Relaxed point defects in Ag2CdSiSe3S (Cm)

Each is one defect in a periodic cell, named by the atoms that it adds and removes. Nearby atoms may have rearranged, and its site needn't be the most stable one. Unless it was free, the lattice is the bulk crystal's, which may come from another functional.

Ga in place of one Si atom (Ag24Cd12GaS12Se36Si11, charge -1), relaxed in r2SCAN+rVV10:
96
Lattice="-0.0558 12.2229 -5.9364 -7.9385 0 11.8567 8.1615 0 11.8887" pbc="T T T"
Se 1.96 9.973 -1.663
Se -2.055 10.414 -1.676
Ag -0.072 1.885 0
Ag -0.073 6.275 0.005
Ag -0.08 10.032 0.004
Se 0.336 4.079 1.437
S -0.169 0.007 1.634
S -0.169 8.152 1.636
Si -1.906 0.003 2.866
Cd -1.91 4.071 2.865
Si 2.12 4.065 2.887
Cd 2.123 8.138 2.873
Si -1.909 8.154 2.873
Cd -1.908 12.219 2.883
Se -6.031 10.4 4.237
Se -1.998 1.812 4.264
Se 2.003 2.253 4.268
Se 2.021 5.882 4.274
Se -2 6.335 4.255
Se -2.002 9.952 4.267
Se 6.054 9.972 4.283
Se 2.031 10.4 4.254
Ag -4.052 1.883 5.933
Ag 3.985 1.892 5.949
Ag -0.026 2.199 5.945
Ag -0.03 5.955 5.939
Ag -4.043 6.28 5.936
Ag 3.998 6.277 5.949
Ag -4.063 10.016 5.933
Ag 3.996 10.029 5.949
Ag -0.018 10.32 5.928
Se -3.699 12.22 7.284
Se 0.393 0.002 7.38
Se -3.629 4.078 7.358
Se 4.418 4.092 7.394
Se 0.391 8.13 7.38
S -4.14 0.005 7.57
S 3.908 0.007 7.57
S -0.118 4.078 7.573
S -4.13 8.142 7.577
S 3.911 8.152 7.586
Si -5.888 0.001 8.799
Si 2.183 0.003 8.82
Cd -5.867 4.083 8.798
Si -1.855 4.06 8.814
Cd 2.173 4.086 8.808
Si 6.198 4.087 8.834
Si -5.867 8.163 8.811
Si 2.169 8.159 8.825
Cd 6.205 8.151 8.815
Ga -1.849 12.217 8.819
Cd -1.842 8.17 8.861
Se -5.968 1.824 10.176
Se 2.093 1.827 10.194
Se -1.949 2.256 10.204
Se 6.109 2.266 10.215
Se -1.938 5.868 10.195
Se 6.106 5.899 10.229
Se -5.963 6.344 10.195
Se 2.078 6.341 10.212
Se 2.096 9.973 10.206
Se -1.944 10.332 10.287
Ag 0.04 1.917 11.861
Ag -3.998 2.207 11.876
Ag 4.059 2.201 11.888
Ag -3.986 5.955 11.866
Ag 4.048 5.953 11.889
Ag 0.026 6.274 11.879
Ag 0.046 10.009 11.892
Ag -4.003 10.341 11.881
Ag 4.057 10.352 11.885
Se 4.483 0.002 13.312
Se 0.439 4.097 13.321
Se -3.573 8.136 13.315
Se 4.473 8.149 13.311
S 0.028 0.006 13.408
S -4.083 4.091 13.507
S 3.959 4.077 13.524
S -0.054 8.136 13.531
Cd -5.79 -0.001 14.681
Cd 2.195 -0.001 14.682
Cd -1.801 4.047 14.793
Si 2.217 4.063 14.764
Si -1.796 8.149 14.76
Cd 2.232 8.137 14.752
Se 2.147 2.25 16.144
Se -1.888 6.346 16.149
Se -1.887 1.884 16.222
Se 2.148 5.88 16.153
Ag 0.098 2.226 17.83
Ag 0.089 5.96 17.814
Ag 0.094 10.349 17.812
Se 0.51 0.005 19.229
Se 0.514 8.151 19.245
S 0.005 4.1 19.467
Cd -1.736 0.001 20.655

Ga in place of one Si atom (Ag24Cd12GaS12Se36Si11, charge +1), relaxed in r2SCAN+rVV10:
96
Lattice="-0.0558 12.2229 -5.9364 -7.9385 0 11.8567 8.1615 0 11.8887" pbc="T T T"
Si -1.962 12.221 -3.057
Se -2.048 10.414 -1.656
Se 1.982 9.97 -1.649
Ag -0.08 1.881 0.013
Ag -0.067 6.267 0.013
Ag -0.062 10.024 0.01
Se 0.342 4.073 1.446
S -0.168 0.006 1.647
S -0.171 8.147 1.64
Cd -1.908 4.073 2.868
Si 2.12 4.066 2.904
Si -1.917 8.142 2.868
Cd 2.104 8.145 2.896
Si -5.938 12.217 2.861
Cd -1.915 12.215 2.885
Se -6.033 10.401 4.248
Se -2.002 1.815 4.276
Se 2.029 2.245 4.283
Se 2.017 5.882 4.294
Se -2.009 6.333 4.266
Se -2.003 9.946 4.276
Se 6.046 9.981 4.282
Se 2.033 10.416 4.275
Ag -4.054 1.885 5.928
Ag -0.022 2.196 5.943
Ag -4.05 6.29 5.95
Ag -4.055 10.018 5.94
Ag -0.038 10.325 5.94
Ag 4.005 1.914 5.971
Ag -0.04 5.963 5.95
Ag 3.982 6.296 5.969
Ag 4.006 10.028 5.957
Se 0.375 0.001 7.378
Se -3.632 4.082 7.358
Se 4.424 4.107 7.4
Se 0.372 8.145 7.386
S -4.139 0.003 7.563
S 3.896 0.009 7.569
S -0.107 4.075 7.571
S -4.129 8.152 7.583
S 3.908 8.164 7.606
Si 2.166 0.004 8.82
Cd -5.855 4.085 8.817
Si -1.847 4.059 8.808
Cd 2.176 4.088 8.824
Si -5.867 8.156 8.822
Si 2.161 8.163 8.835
Cd 6.208 8.151 8.837
Cd -5.861 12.215 8.761
Ga -1.843 12.215 8.815
Si 6.203 4.085 8.853
Cd -1.851 8.15 8.868
Se -5.98 1.807 10.191
Se 2.081 1.822 10.203
Se -1.957 2.257 10.213
Se 6.104 2.261 10.229
Se -1.933 5.86 10.216
Se -5.945 6.343 10.22
Se 2.068 6.348 10.226
Se 2.072 9.983 10.216
Se 6.102 5.896 10.251
Se -1.94 10.328 10.287
Ag 0.031 1.907 11.879
Ag -4.02 2.219 11.883
Ag 4.045 2.195 11.889
Ag -3.963 5.92 11.89
Ag 4.041 5.936 11.902
Ag 0.025 6.251 11.906
Ag 0.044 10.002 11.908
Ag -3.985 10.323 11.9
Ag 4.051 10.352 11.88
Se -3.656 0.006 13.225
Se 4.488 0.001 13.315
Se 0.432 4.075 13.339
Se -3.592 8.12 13.323
Se 4.465 8.148 13.306
S 0.046 0.001 13.423
S -4.066 4.069 13.537
S 3.961 4.061 13.531
S -0.059 8.126 13.535
Cd 2.224 0.011 14.699
Cd -1.788 4.078 14.825
Si 2.228 4.064 14.779
Si -1.805 8.148 14.77
Cd 2.238 8.133 14.758
Se -1.893 1.884 16.225
Se 2.119 2.25 16.163
Se 2.136 5.88 16.169
Se -1.889 6.359 16.184
Ag 0.092 5.971 17.843
Ag 0.082 10.36 17.817
Ag 0.062 2.231 17.852
Se 0.502 0.001 19.231
Se 0.51 8.166 19.261
S 0.016 4.1 19.483
Cd -1.75 0.012 20.658

Ga in place of one Si atom (Ag24Cd12GaS12Se36Si11, atomic moments summing to 0.8 μB), relaxed in r2SCAN+rVV10:
96
Lattice="-0.0558 12.2229 -5.9364 -7.9385 0 11.8567 8.1615 0 11.8887" pbc="T T T"
Se 1.975 9.974 -1.652
Se -2.05 10.411 -1.671
Ag -0.085 1.885 0.008
Ag -0.073 6.273 0.007
Ag -0.074 10.027 0.006
Se 0.336 4.077 1.44
S -0.169 0.006 1.638
S -0.171 8.15 1.639
Si -1.906 0.001 2.872
Cd -1.913 4.075 2.867
Si 2.117 4.065 2.893
Si -1.913 8.149 2.87
Cd 2.115 8.141 2.884
Cd -1.911 12.219 2.877
Se -6.035 10.401 4.239
Se -1.999 1.816 4.266
Se 2.019 2.248 4.275
Se 2.02 5.882 4.279
Se -2 6.336 4.261
Se -2.001 9.953 4.27
Se 6.047 9.973 4.285
Se 2.027 10.403 4.263
Ag -4.054 1.886 5.931
Ag -0.023 2.2 5.943
Ag -0.031 5.956 5.945
Ag -4.043 6.289 5.942
Ag -4.062 10.018 5.93
Ag -0.033 10.324 5.937
Ag 3.997 1.897 5.959
Ag 3.99 6.281 5.954
Ag 3.994 10.028 5.951
Se 0.384 0.002 7.373
Se -3.634 4.084 7.357
Se 4.416 4.096 7.395
Se 0.379 8.138 7.382
S -4.145 0.005 7.564
S 3.897 0.005 7.577
S -0.116 4.077 7.575
S -4.127 8.151 7.583
S 3.909 8.154 7.591
Si -5.889 0.001 8.798
Si 2.166 0.003 8.824
Cd -5.867 4.089 8.802
Si -1.856 4.061 8.812
Cd 2.172 4.084 8.815
Si 6.196 4.088 8.842
Si -5.866 8.162 8.818
Si 2.166 8.162 8.825
Cd 6.207 8.152 8.818
Cd -5.856 12.217 8.756
Ga -1.846 12.219 8.819
Cd -1.843 8.156 8.871
Se -5.984 1.822 10.18
Se 2.084 1.828 10.198
Se -1.962 2.256 10.208
Se 6.101 2.266 10.221
Se -1.939 5.861 10.211
Se 6.101 5.9 10.235
Se -5.956 6.343 10.205
Se 2.073 6.345 10.212
Se 2.09 9.979 10.209
Se -1.93 10.328 10.286
Ag 0.026 1.914 11.863
Ag -4.026 2.209 11.871
Ag 4.049 2.201 11.888
Ag -3.985 5.944 11.881
Ag 4.042 5.95 11.891
Ag 0.03 6.266 11.888
Ag 0.057 10.008 11.904
Ag -3.984 10.336 11.884
Ag 4.059 10.351 11.883
Se -3.645 0.003 13.223
Se 4.489 0.002 13.307
Se 0.434 4.085 13.325
Se -3.584 8.133 13.318
Se 4.47 8.148 13.307
S 0.037 0.009 13.413
S -4.079 4.077 13.517
S 3.956 4.074 13.526
S -0.056 8.131 13.532
Cd 2.216 0.002 14.685
Cd -1.801 4.063 14.8
Si 2.22 4.069 14.77
Si -1.801 8.148 14.763
Cd 2.237 8.134 14.754
Se 2.135 2.249 16.147
Se -1.888 1.893 16.222
Se 2.143 5.883 16.163
Se -1.891 6.348 16.159
Ag 0.09 2.233 17.836
Ag 0.086 5.969 17.822
Ag 0.087 10.351 17.813
Se 0.501 0.005 19.228
Se 0.518 8.159 19.248
S 0.003 4.105 19.47
Cd -1.747 0.004 20.665
